Relaxed structures: amorphous SiO2/HfO2 with an oxide layer of 75% Ta and 25% W

Each slab has the added oxide between SiO2 below and HfO2 above. Learned potentials melted, quenched and relaxed it. DFT then relaxed only its middle, for up to 12 steps.

A slab (Hf24O117Si24Ta6W2), relaxed in r2SCAN:
173
Lattice="10.5 0 0 0 10.5 0 0 0 30" pbc="T T F"
O 7.79 6.24 5.263
O 4.939 6.402 5.314
O 10.41 6.859 5.253
O 6.233 4.165 5.488
O 9.533 4.225 5.593
O 2.525 7.428 5.638
O 0.733 9.463 5.624
O 2.498 0.951 5.803
Si 6.339 5.727 5.818
Si 9.263 5.832 5.845
O 10.414 1.648 5.909
O 7.831 2.153 5.885
O 5.089 1.95 6.047
Si 0.988 7.881 5.973
Si 1.001 0.464 6.251
Si 9.294 2.764 6.319
Si 6.422 2.822 6.355
Si 3.802 6.824 6.43
Si 3.625 1.691 6.714
O 2.949 3.075 7.201
O 6.349 5.993 7.424
O 4.55 7.909 7.395
O 3.467 5.588 7.463
O 9.305 6.053 7.469
O 0.857 7.606 7.575
O 1.061 4.887 7.812
O 0.977 0.293 7.856
O 3.947 0.714 7.948
O 9.174 3.035 7.942
O 6.599 3.22 7.942
O 7.126 8.416 7.899
Si 2.572 4.368 8.075
Si 5.906 7.375 8.13
Si 0.24 6.236 8.205
O 9.079 9.995 8.588
O 6.504 0.295 8.693
Si 7.905 3.385 8.919
Si 7.565 9.588 8.918
Si 0.051 10.429 9.115
Si 4.97 0.546 9.161
O 2.7 3.938 9.638
O 8.066 4.826 9.712
O 5.661 7.181 9.713
O 0.297 6.409 9.783
O 0.802 9.305 10.006
O 4.438 9.784 10.019
O 10.367 1.198 10.084
O 4.905 1.832 10.131
O 7.772 2.339 10.149
O 7.429 9.014 10.442
Si 6.433 7.831 10.989
Si 2.364 3.744 11.232
Si 8.154 5.302 11.29
Si 0.523 6.192 11.374
O 1.218 2.644 11.643
O 7.316 6.644 11.623
Si 1.155 9.127 11.577
Si 4.199 9.558 11.607
Si 0.093 1.465 11.665
Si 4.783 1.946 11.746
O 1.792 5.214 11.672
Si 7.729 2.522 11.761
O 9.66 5.48 11.837
O 3.745 3.193 11.944
O 2.734 8.973 11.866
O 0.588 7.677 12.032
O 5.368 8.498 12.031
O 7.603 4.077 12.178
O 0.578 0.002 12.319
O 4.225 0.521 12.342
O 9.132 1.872 12.3
O 6.315 1.955 12.341
O 3.997 5.475 14.132
O 0.643 1.993 14.432
O 1.003 5.883 14.424
O 4.101 2.569 14.727
O 0.358 8.553 14.753
O 9.001 0.058 14.868
O 2.507 0.019 14.957
O 5.731 0.221 15.052
Hf 0.49 0.048 15.335
Ta 4.012 0.91 15.517
Ta 4.196 4.446 15.487
W 1.122 7.149 15.556
O 9.596 4.277 15.743
O 6.091 4.357 15.693
O 5.768 7.777 15.726
Ta 7.468 0.528 15.77
Ta 0.65 3.191 15.803
O 2.867 7.632 15.764
O 2.279 4.018 16.059
O 7.664 2.27 16.211
Hf 7.831 4.236 16.58
W 4.489 7.746 16.826
O 0.505 1.853 17.087
O 4.092 5.792 17.089
O 0.428 6.505 17.109
O 0.477 9.796 17.123
O 3.777 1.584 17.235
O 4.189 9.516 17.159
O 7.414 6.035 17.436
O 7.465 10.392 17.454
O 5.223 7.427 18.583
O 8.599 4.115 18.654
Hf 0.269 0.357 18.777
Hf 4.142 0.517 18.893
O 5.991 1.776 18.931
O 2.379 7.268 18.854
O 9.034 1.564 18.956
O 2.246 4.625 18.999
O 5.755 4.722 19.145
Hf 0.748 6.064 19.121
O 9.118 9.596 19.095
O 2.255 10.258 19.124
Ta 7.541 5.752 19.245
O 5.791 9.863 19.183
Hf 3.951 5.823 19.253
O 9.292 6.603 19.315
Ta 7.475 0.476 19.399
O 0.652 2.081 20.1
O 3.807 2.099 20.189
Hf 5.72 3.142 20.441
Hf 9.218 3.075 20.366
Hf 2.256 8.649 20.448
Hf 2.17 3.28 20.503
O 7.271 7.253 20.486
Hf 9.273 8.302 20.542
Hf 5.584 8.414 20.521
O 0.646 7.34 20.679
O 7.494 1.952 20.829
O 0.35 4.55 20.803
O 3.966 7.226 20.782
O 3.981 4.512 20.947
O 7.557 4.509 20.919
O 0.426 9.799 20.879
O 3.992 9.812 20.936
O 7.498 9.775 20.98
O 2.217 3.391 22.582
O 5.715 3.39 22.582
O 9.216 3.39 22.583
O 2.214 8.64 22.583
O 5.717 8.64 22.585
O 9.216 8.641 22.585
O 2.217 0.666 22.778
O 5.719 0.665 22.777
O 9.216 0.664 22.782
O 2.22 5.916 22.775
O 5.716 5.915 22.778
O 9.217 5.914 22.781
Hf 0.468 4.802 23.066
Hf 3.967 4.801 23.067
Hf 7.466 4.802 23.067
Hf 0.467 10.051 23.069
Hf 3.967 10.053 23.067
Hf 7.467 10.051 23.071
Hf 2.218 2.138 24.165
Hf 5.718 2.136 24.165
Hf 9.217 2.137 24.167
Hf 2.219 7.386 24.165
Hf 5.716 7.386 24.167
Hf 9.218 7.386 24.168
O 0.468 3.428 24.536
O 3.967 3.429 24.538
O 7.463 3.428 24.537
O 0.467 8.676 24.54
O 3.963 8.68 24.537
O 7.466 8.679 24.543
O 0.468 0.989 24.592
O 3.968 0.989 24.591
O 7.466 0.989 24.596
O 0.47 6.236 24.591
O 3.968 6.239 24.594
O 7.465 6.24 24.591

A slab (Hf24O117Si24Ta6W2), relaxed in r2SCAN:
173
Lattice="10.5 0 0 0 10.5 0 0 0 30" pbc="T T F"
O 8.519 3.264 5.328
O 7.074 5.351 5.257
O 4.987 6.878 5.417
O 9.658 9.838 5.449
O 0.181 1.954 5.597
O 0.359 4.674 5.609
O 10.15 7.222 5.62
O 5.812 2.971 5.695
O 3.707 4.437 5.732
O 2.232 6.563 5.687
O 7.643 7.976 5.698
Si 7.146 3.866 5.926
Si 6.57 6.749 5.908
Si 9.993 3.36 6.02
Si 3.713 6.039 6.08
Si 9.18 8.419 6.125
Si 0.029 0.477 6.248
Si 0.732 6.16 6.189
O 3.584 1.677 6.34
Si 4.358 3.107 6.429
O 1.559 10.446 6.457
Si 2.772 0.63 7.299
O 6.54 6.491 7.496
O 9.819 3.483 7.631
O 7.267 3.893 7.55
O 9.779 0.637 7.693
O 3.912 6.239 7.684
O 9.44 8.628 7.744
O 0.684 6.24 7.819
O 3.672 9.899 7.9
O 4.418 3.445 7.999
O 2.139 1.494 8.527
Si 8.556 4.02 8.505
Si 5.299 6.483 8.508
O 8.817 5.601 8.828
Si 9.726 9.904 8.769
Si 10.339 6.114 9.156
O 5.132 7.963 9.174
Si 4.132 9.232 9.308
Si 4.502 3.837 9.543
O 5.368 5.239 9.591
O 0.568 10.21 9.686
O 8.465 9.936 9.808
Si 1.439 1.107 9.944
O 8.466 3.125 9.857
O 0.214 7.502 9.95
O 0.504 4.921 10.017
O 2.741 8.833 10.028
O 3 4.018 10.1
O 4.859 10.395 10.162
O 4.993 2.541 10.394
O 0.389 2.199 10.482
O 2.513 6.458 10.731
Si 1.676 7.836 10.68
Si 1.931 4.96 10.788
O 2.689 1.085 10.992
Si 4.328 1.179 11.012
Si 9.415 2.561 11.069
Si 8.339 10.122 11.438
O 8.825 1.171 11.702
O 9.175 8.859 12.038
O 9.536 3.751 12.177
O 1.238 8.305 12.163
O 6.887 9.957 12.162
O 1.568 4.593 12.307
O 4.864 1.054 12.532
Si 10.281 7.989 12.821
Si 0.079 4.749 12.932
O 10.103 6.344 12.896
Si 5.923 0.11 13.31
O 6.909 0.897 14.338
O 10.301 8.69 14.291
O 5.036 9.631 14.277
O 0.348 4.125 14.408
O 9.208 2.062 14.904
O 1.899 0.136 15.197
O 5.749 4.038 15.161
O 8.925 5.154 15.522
O 2.518 8.044 15.503
O 5.322 7.299 15.662
Ta 4.214 8.8 15.813
Ta 0.884 8.956 15.796
W 9.928 3.535 15.93
W 7.701 1.427 15.953
O 3.47 2.565 16.394
O 0.772 2.413 16.591
O 7.714 7.572 16.633
Ta 2.22 1.17 16.749
Ta 5.087 3.562 16.683
O 0.042 7.519 16.705
O 6.143 1.855 16.75
O 8.109 0.016 16.876
O 3.836 10.411 16.946
O 8.436 2.933 16.954
Ta 9.059 6.321 17.001
O 0.028 4.72 17.332
O 0.712 10.157 17.285
O 4.514 5.282 17.399
Ta 6.027 6.923 17.447
O 7.265 5.328 17.534
O 4.47 8.26 17.704
O 2.364 0.95 18.802
O 6.617 8.246 18.811
O 5.705 3.44 18.891
O 9.243 6.177 18.99
O 2.306 3.585 19.07
O 9.365 8.802 19.103
Hf 3.974 9.951 19.084
O 5.833 0.441 19.154
O 9.307 0.831 19.211
O 2.263 6.083 19.193
O 2.22 8.901 19.164
O 5.718 6.038 19.344
O 9.246 3.704 19.363
Hf 0.595 4.699 19.416
Hf 0.486 9.964 19.423
Hf 7.7 9.988 19.4
Hf 7.472 4.651 19.5
Hf 3.943 4.82 19.466
O 4.251 8.519 20.548
Hf 5.731 1.99 20.563
Hf 2.33 2.149 20.604
Hf 2.341 7.452 20.631
Hf 9.275 2.175 20.684
Hf 9.343 7.424 20.663
Hf 5.953 7.476 20.727
O 3.947 0.695 20.947
O 0.603 3.24 20.883
O 7.37 3.182 20.884
O 4.082 3.256 20.852
O 0.549 8.517 20.941
O 0.661 0.731 21.039
O 7.631 8.625 21.012
O 7.543 0.725 21.079
O 0.461 5.977 21.054
O 3.979 6.02 21.139
O 7.615 5.985 21.074
O 2.295 1.87 22.756
O 5.8 1.866 22.755
O 9.298 1.869 22.759
O 2.295 7.12 22.757
O 5.8 7.117 22.752
O 9.301 7.118 22.753
O 5.798 4.589 22.945
O 5.799 9.838 22.948
O 9.297 9.841 22.949
O 2.298 4.591 22.952
O 9.299 4.59 22.954
O 2.297 9.842 22.954
Hf 0.546 0.456 23.241
Hf 4.049 0.454 23.238
Hf 7.548 0.456 23.239
Hf 0.549 5.706 23.241
Hf 4.048 5.705 23.236
Hf 7.549 5.704 23.235
Hf 2.298 3.118 24.341
Hf 5.798 3.119 24.338
Hf 9.297 3.118 24.345
Hf 2.297 8.369 24.342
Hf 5.799 8.367 24.338
Hf 9.297 8.367 24.338
O 0.548 1.824 24.716
O 4.048 1.822 24.71
O 7.548 1.823 24.715
O 0.546 7.073 24.715
O 4.05 7.071 24.711
O 7.549 7.073 24.708
O 0.548 4.266 24.768
O 4.049 4.264 24.764
O 7.544 4.266 24.765
O 0.545 9.516 24.766
O 4.049 9.513 24.765
O 7.547 9.515 24.766

A slab (Hf24O117Si24Ta6W2), relaxed in r2SCAN:
173
Lattice="10.5 0 0 0 10.5 0 0 0 30" pbc="T T F"
O 1.726 0.815 5.316
O 8.563 4.352 5.37
O 8.873 7.211 5.45
O 9.904 9.843 5.438
O 4.494 1.259 5.515
O 7.326 1.817 5.64
O 9.898 2.016 5.675
O 2.766 3.223 5.698
O 5.592 3.574 5.922
Si 0.227 0.651 5.979
Si 2.967 1.622 6.009
Si 8.208 5.837 6.026
O 6.58 5.995 5.979
Si 8.563 2.838 6.056
Si 5.797 2.002 6.183
O 1.761 5.754 6.202
Si 9.53 8.482 6.265
Si 2.728 4.519 6.651
Si 5.654 4.928 6.787
O 0.451 7.987 6.819
O 4.114 5.325 6.913
Si 1.43 6.865 7.353
O 8.553 8.902 7.478
O 0.432 0.506 7.594
O 2.876 1.287 7.603
O 8.64 5.703 7.597
O 8.455 3.114 7.669
O 5.712 1.647 7.754
O 4.452 9.733 7.863
O 2.737 7.598 7.984
O 2.188 3.916 8.066
O 6.353 4.644 8.233
Si 7.969 4.474 8.444
Si 1.719 0.686 8.578
O 0.811 6.047 8.605
Si 5.363 0.34 8.653
Si 3.447 8.795 8.716
O 6.681 10.021 8.896
Si 8.082 9.222 8.976
O 2.275 9.794 9.194
Si 1.614 4.812 9.325
O 9.233 10.195 9.623
O 1.006 1.271 9.889
O 4.284 8.099 9.898
O 8.072 4.6 10.036
O 7.833 8.036 10.028
O 4.816 0.689 10.148
O 0.471 4.114 10.217
O 2.955 5.191 10.177
Si 10.149 0.634 10.561
O 9.394 2.034 10.886
O 5.544 5.001 11.348
Si 10.211 3.333 11.428
Si 3.916 5.251 11.501
Si 4.351 8.149 11.505
Si 7.467 8.192 11.606
Si 4.198 0.539 11.652
O 3.035 1.642 11.65
Ta 7.452 5.01 11.863
O 5.903 8.273 11.909
O 3.635 9.534 11.944
O 10.494 10.283 11.929
O 7.997 6.749 12.139
O 3.748 6.771 12.101
O 9.107 4.16 12.275
O 8.118 9.439 12.364
O 0.895 2.96 12.459
O 3.314 4.129 12.494
Si 2.468 2.763 12.653
O 5.217 0.851 12.892
Si 9.371 10.169 13.122
O 9.136 1.244 13.442
O 7.005 4.843 13.759
O 2.663 2.143 14.133
O 7.054 2.087 14.632
O 9.49 9.505 14.576
Ta 5.598 0.883 14.772
Si 8.641 1.994 14.755
O 9.208 3.464 15.046
O 3.265 4.506 15.237
O 6.397 7.331 15.154
Ta 7.324 5.653 15.417
O 4.655 9.795 15.38
O 9.069 6.343 15.474
O 4.66 2.118 15.73
O 6.992 10.254 15.758
W 2.783 2.748 15.898
O 0.993 2.85 16.045
O 9.162 1.254 16.185
O 5.434 5.332 16.315
O 2.006 6.471 16.251
Ta 5.8 8.666 16.406
Ta 8.955 9.736 16.516
W 3.676 5.735 16.675
O 4.271 7.564 16.796
O 10.482 8.705 16.752
Ta 9.742 3.315 16.927
O 7.925 4.506 16.917
Hf 0.069 6.719 16.855
O 7.772 8.241 16.929
O 2.706 1.322 17.075
O 0.142 4.791 17.428
O 3.122 3.948 17.457
O 5.949 9.166 18.397
O 8.845 9.875 18.516
O 8.906 2.902 18.593
O 3.548 6.016 18.636
O 9.036 6.53 18.576
O 6.142 3.314 18.732
O 1.05 6.796 18.769
O 0.968 2.767 18.86
O 6.464 6.368 18.879
O 1.033 9.814 18.922
Hf 2.151 1.032 18.977
Hf 7.601 4.617 18.973
Hf 7.744 8.077 19.033
Hf 2.353 8.253 19.323
O 3.526 10.092 19.34
Hf 2.501 4.252 19.395
O 3.43 2.421 19.719
Hf 10.256 6.403 20.331
Hf 5.217 9.709 20.301
Hf 10.075 2.794 20.393
Hf 5.261 2.903 20.388
O 9.107 4.661 20.436
Hf 5.09 6.276 20.367
Hf 10.077 10.012 20.384
O 3.952 7.942 20.502
O 9.039 1.147 20.648
O 9.146 8.165 20.552
O 3.956 4.627 20.701
O 5.989 1.026 20.761
O 1.102 1.095 20.837
O 1.122 4.708 20.791
O 6.491 8.145 20.799
O 6.474 4.644 20.88
O 1.218 8.09 20.903
O 5.226 2.864 22.506
O 10.477 2.864 22.5
O 5.224 6.367 22.506
O 10.475 6.366 22.501
O 5.223 9.865 22.507
O 10.474 9.864 22.501
O 2.505 2.865 22.7
O 7.754 2.866 22.703
O 2.503 6.365 22.7
O 7.752 6.368 22.704
O 2.502 9.866 22.701
O 7.751 9.866 22.704
Hf 1.391 1.116 22.984
Hf 6.641 1.116 22.992
Hf 1.392 4.614 22.985
Hf 6.642 4.616 22.99
Hf 1.39 8.115 22.985
Hf 6.638 8.117 22.993
Hf 3.977 2.864 24.09
Hf 9.229 2.865 24.088
Hf 3.975 6.364 24.09
Hf 9.228 6.366 24.087
Hf 3.974 9.865 24.091
Hf 9.227 9.865 24.088
O 0.022 1.116 24.456
O 2.83 1.116 24.513
O 5.271 1.115 24.463
O 8.082 1.116 24.516
O 0.023 4.613 24.455
O 2.831 4.615 24.514
O 5.272 4.615 24.46
O 8.084 4.618 24.515
O 0.023 8.116 24.458
O 2.83 8.115 24.512
O 5.271 8.115 24.465
O 8.083 8.117 24.517

A slab (Hf24O117Si24Ta6W2), relaxed in r2SCAN:
173
Lattice="10.5 0 0 0 10.5 0 0 0 30" pbc="T T F"
O 9.453 1.031 5.283
O 2.692 1.472 5.296
O 0.976 9.902 5.275
O 3.265 4.152 5.518
O 4.354 6.725 5.541
O 9.105 8.671 5.482
O 3.424 9.337 5.468
O 8.498 3.562 5.665
Si 9.963 10.041 5.795
O 0.69 3.065 5.913
Si 2.359 10.477 5.89
Si 2.338 2.895 6.046
O 5.934 4.643 5.953
O 8.193 6.123 6.009
Si 9.647 2.476 6.078
Si 4.397 5.188 6.156
Si 4.208 8.184 6.288
Si 7.524 4.675 6.393
Si 8.807 7.499 6.615
O 5.645 8.907 6.567
O 9.979 10.101 7.417
O 2.252 0.192 7.522
O 10.143 7.243 7.478
O 9.347 2.107 7.641
O 2.799 2.696 7.602
O 3.351 7.867 7.641
O 3.961 5.355 7.724
O 7.769 8.031 7.722
O 7.481 0.161 7.769
Si 6.704 9.219 7.752
O 7.533 4.379 7.98
Si 9.003 0.622 8.198
Si 2.952 1.328 8.467
Si 3.072 6.487 8.477
O 1.5 6.109 8.61
O 4.458 0.77 8.731
Si 0.056 6.761 8.925
O 5.908 9.111 9.146
O 9.726 5.448 9.271
Si 7.191 4.183 9.598
O 9.694 0.737 9.674
O 2.005 1.304 9.756
Si 4.913 10.158 9.864
O 6.393 2.806 10.023
O 3.602 6.654 9.968
O 0.298 3.132 10.124
O 6.351 5.494 10.069
O 10.295 7.886 10.102
Si 0.487 1.547 10.276
Si 9.959 4.44 10.507
O 3.747 9.265 10.562
O 8.415 4.018 10.687
O 5.706 0.449 10.996
O 7.972 7.214 11.146
Si 3.844 7.736 11.133
Si 6.277 1.903 11.392
Si 6.589 6.423 11.386
Si 9.25 8.158 11.377
O 5.357 7.459 11.637
O 8.719 9.664 11.602
O 0.306 5.215 11.655
O 0.627 1.102 11.821
O 7.687 1.559 12.146
O 2.71 7.446 12.249
O 5.171 2.536 12.391
O 6.679 5.515 12.72
O 10.059 7.753 12.728
Si 8.284 0.183 12.807
Ta 1.057 6.583 12.777
O 2.556 2.574 13.136
W 0.844 1.861 13.523
Si 4.109 2.906 13.553
O 9.631 0.49 13.727
O 10.373 3.229 13.694
O 7.152 9.997 13.744
O 4.317 4.484 13.847
Ta 5.819 5.542 14.446
O 1.234 5.953 14.36
O 6.111 7.46 14.55
O 4.197 9.683 14.671
O 0.996 9.263 14.794
O 4.38 2.025 14.886
Ta 5.926 9.27 15.092
O 1.267 1.221 15.159
O 6.946 4.521 15.433
Ta 10.009 10.171 15.652
O 8.672 8.884 16.007
Hf 2.495 9.806 15.969
O 9.012 1.22 16.101
O 6.312 0.528 16.168
O 4.856 5.782 16.195
Si 5.014 1.529 16.288
O 2.816 8.107 16.712
O 5.497 8.663 16.897
O 5.674 2.815 17.026
O 3.95 0.606 17.13
O 0.588 10.095 17.238
Ta 6.161 4.693 17.436
O 10.342 6.639 17.43
O 7.269 6.269 17.47
Hf 8.032 1.968 17.592
Hf 8.571 7.654 17.595
Hf 4.185 7.081 17.663
O 9.873 3.097 17.926
O 7.498 3.862 18.587
Hf 5.47 9.99 18.628
O 4.931 5.256 18.679
O 7.318 8.87 18.756
O 9.081 0.88 18.87
O 6.635 1.139 18.91
O 2.691 6.514 18.944
O 1.462 4.566 18.974
Ta 0.654 6.542 19.105
O 1.356 8.446 19.245
O 1.219 1.564 19.27
O 4.598 8.245 19.262
W 0.23 3.258 19.471
O 9.495 7.767 19.481
Hf 0.268 10.158 19.498
O 4.01 0.062 19.942
O 9.816 5.122 19.872
O 3.907 3.133 20.405
Hf 7.867 1.163 20.602
Hf 2.863 1.495 20.644
O 9.316 2.865 20.63
Hf 7.929 4.603 20.574
Hf 3.062 4.929 20.57
Hf 2.99 8.108 20.58
Hf 7.945 8.413 20.645
O 7.226 6.482 20.925
O 9.283 10.017 20.887
O 6.853 2.981 21.113
O 1.428 3.2 21.114
O 1.411 6.538 21.06
O 6.665 10.018 21.054
O 1.579 10.161 21.072
O 4.033 6.514 21.17
O 2.683 1.3 22.723
O 7.933 1.299 22.724
O 2.682 4.794 22.721
O 7.932 4.796 22.725
O 2.681 8.299 22.718
O 7.93 8.297 22.723
O 0.154 1.302 22.919
O 5.404 1.295 22.912
O 0.153 4.798 22.917
O 5.404 4.792 22.917
O 0.153 8.299 22.919
O 5.403 8.293 22.915
Hf 6.522 3.044 23.205
Hf 1.272 3.05 23.207
Hf 1.267 6.548 23.202
Hf 6.518 6.543 23.206
Hf 1.269 10.05 23.205
Hf 6.52 10.045 23.205
Hf 3.936 1.293 24.306
Hf 9.185 1.299 24.31
Hf 3.933 4.791 24.306
Hf 9.184 4.796 24.309
Hf 3.931 8.293 24.303
Hf 9.181 8.297 24.309
O 2.641 3.048 24.682
O 5.083 3.04 24.731
O 7.89 3.047 24.682
O 10.333 3.05 24.735
O 2.637 6.549 24.674
O 5.078 6.542 24.73
O 10.329 6.546 24.731
O 7.887 6.55 24.681
O 2.639 10.045 24.678
O 5.08 10.044 24.728
O 7.888 10.047 24.681
O 10.33 10.049 24.73

A slab (Hf24O117Si24Ta6W2), relaxed in r2SCAN:
173
Lattice="10.5 0 0 0 10.5 0 0 0 30" pbc="T T F"
O 9.097 1.572 5.18
O 8.231 4.339 5.268
O 7.171 6.848 5.27
O 8.261 9.441 5.325
O 0.413 10.182 5.569
Si 9.341 0.075 5.831
O 5.529 4.785 5.94
O 3.192 10.084 5.921
Si 8.939 3.014 5.972
Si 7.1 5.345 5.95
Si 7.196 8.347 5.958
O 5.653 8.899 5.975
O 5.599 0.946 6.154
O 2.897 3.779 6.393
O 10.487 3.394 6.482
Si 4.717 10.113 6.541
Si 1.708 10.411 6.553
O 1.726 1.472 6.991
O 7.702 2.66 6.995
Si 4.393 4.19 6.999
Si 1.526 3.075 7.057
Si 6.295 1.896 7.292
O 9.164 0.213 7.449
O 7.541 5.536 7.51
O 7.702 8.119 7.487
O 5.116 2.912 7.694
O 1.435 9.415 7.809
O 4.487 10.1 8.15
O 4.138 5.215 8.231
O 1.867 6.6 8.234
O 6.744 0.899 8.484
Si 7.386 6.855 8.454
O 1.603 3.578 8.59
Si 8.28 0.438 8.769
Si 2.098 5.147 8.93
Si 1.735 8.213 8.857
O 5.848 6.997 8.953
O 3.078 8.636 9.643
O 7.98 9.569 9.607
Si 5.088 5.754 9.651
Si 4.128 9.906 9.717
O 9.11 1.381 9.77
O 8.284 6.653 9.752
O 0.476 8.082 9.83
O 5.939 4.526 10.216
O 3.397 0.735 10.297
O 1.913 5.23 10.488
O 5.451 9.543 10.56
O 4.087 6.407 10.7
Si 7.032 9.595 10.942
O 8.111 3.159 11.223
Si 8.613 1.629 11.326
Si 8.181 6.828 11.392
Si 0.367 7.936 11.455
Si 6.83 4.09 11.621
Si 2.746 6.147 11.595
O 7.43 0.516 11.656
O 7.398 8.219 11.719
Si 3.131 1.321 11.83
O 9.734 6.86 11.836
O 1.837 7.428 11.945
O 2.754 2.9 11.969
O 7.41 5.569 12.03
O 10.422 9.349 12.036
O 9.842 1.383 12.343
O 1.857 0.501 12.385
O 4.441 1.045 12.662
O 5.997 3.266 12.653
Si 0.351 0.203 12.824
O 3.126 5.332 12.871
Si 2.798 3.806 13.357
Ta 5.571 1.772 14.101
O 1.36 3.843 14.083
O 4.098 3.384 14.237
O 0.304 10.366 14.403
O 7.482 1.981 14.495
O 5.521 10.342 14.546
O 9.257 7.955 14.821
O 9.511 4.091 15.484
W 0 8.87 15.55
O 5.118 1.983 15.879
Ta 7.911 3.207 15.896
O 6.319 4.248 15.913
O 1.34 7.749 15.864
O 3.939 7.841 15.874
Ta 0.955 3.958 16.03
O 2.872 5.151 15.952
Ta 4.475 9.582 15.97
O 2.593 2.823 16.097
Ta 4.379 3.912 16.322
O 2.886 10.494 16.323
O 0.388 2.315 16.888
O 9.969 9.387 17.138
O 0.744 5.38 17.31
Hf 2.678 6.766 17.257
O 8.259 2.369 17.445
O 5.487 9.57 17.492
Hf 2.4 1.529 17.601
O 4.745 5.584 17.57
O 4.136 2.95 17.939
O 3.573 8.132 18.62
O 1.09 7.58 18.834
O 1.039 0.476 18.91
Hf 9.996 2.166 18.862
O 1.608 3.051 18.901
O 8.997 0.372 19.024
O 3.674 0.608 18.983
O 9.024 7.485 18.989
O 9.393 4.129 19.053
O 6.358 4.203 19.128
O 2.891 5.692 19.079
O 6.058 7.441 19.206
Hf 10.281 5.917 19.255
Hf 10.172 9.236 19.297
O 6.125 0.497 19.415
Ta 5.038 9.253 19.409
W 4.987 5.668 19.458
Hf 5.014 2.251 19.666
O 4.29 4.159 20.337
Hf 2.455 7.536 20.448
Hf 2.293 0.502 20.631
Hf 7.733 0.506 20.642
O 8.82 2.255 20.606
Hf 2.288 3.848 20.596
Hf 7.815 4.061 20.597
Hf 7.655 7.466 20.606
O 8.901 5.812 20.843
O 4.18 6.64 20.821
O 8.812 9.2 20.85
O 3.631 9.342 20.783
O 1.121 5.7 20.912
O 3.534 2.084 20.989
O 6.402 5.712 21.048
O 1.042 9.22 20.951
O 6.28 9.156 21.023
O 1.012 2.191 21.124
O 6.411 2.338 21.125
O 2.233 0.487 22.733
O 7.485 0.495 22.74
O 2.235 3.991 22.734
O 7.485 3.985 22.74
O 2.235 7.489 22.738
O 7.484 7.489 22.739
O 4.957 0.491 22.929
O 10.206 0.489 22.929
O 4.957 3.988 22.933
O 10.207 3.991 22.931
O 4.958 7.489 22.933
O 10.206 7.49 22.932
Hf 0.822 2.24 23.215
Hf 6.075 2.24 23.225
Hf 0.823 5.74 23.221
Hf 6.072 5.738 23.223
Hf 0.822 9.24 23.219
Hf 6.072 9.241 23.22
Hf 3.486 0.488 24.318
Hf 8.738 0.489 24.323
Hf 3.485 3.987 24.321
Hf 8.738 3.988 24.324
Hf 3.486 7.488 24.322
Hf 8.737 7.489 24.323
O 2.192 2.24 24.688
O 4.633 2.237 24.747
O 7.442 2.242 24.703
O 9.886 2.238 24.744
O 2.192 5.74 24.696
O 4.633 5.738 24.747
O 7.442 5.741 24.695
O 9.884 5.739 24.746
O 2.192 9.243 24.693
O 4.633 9.239 24.744
O 7.442 9.243 24.693
O 9.884 9.239 24.747
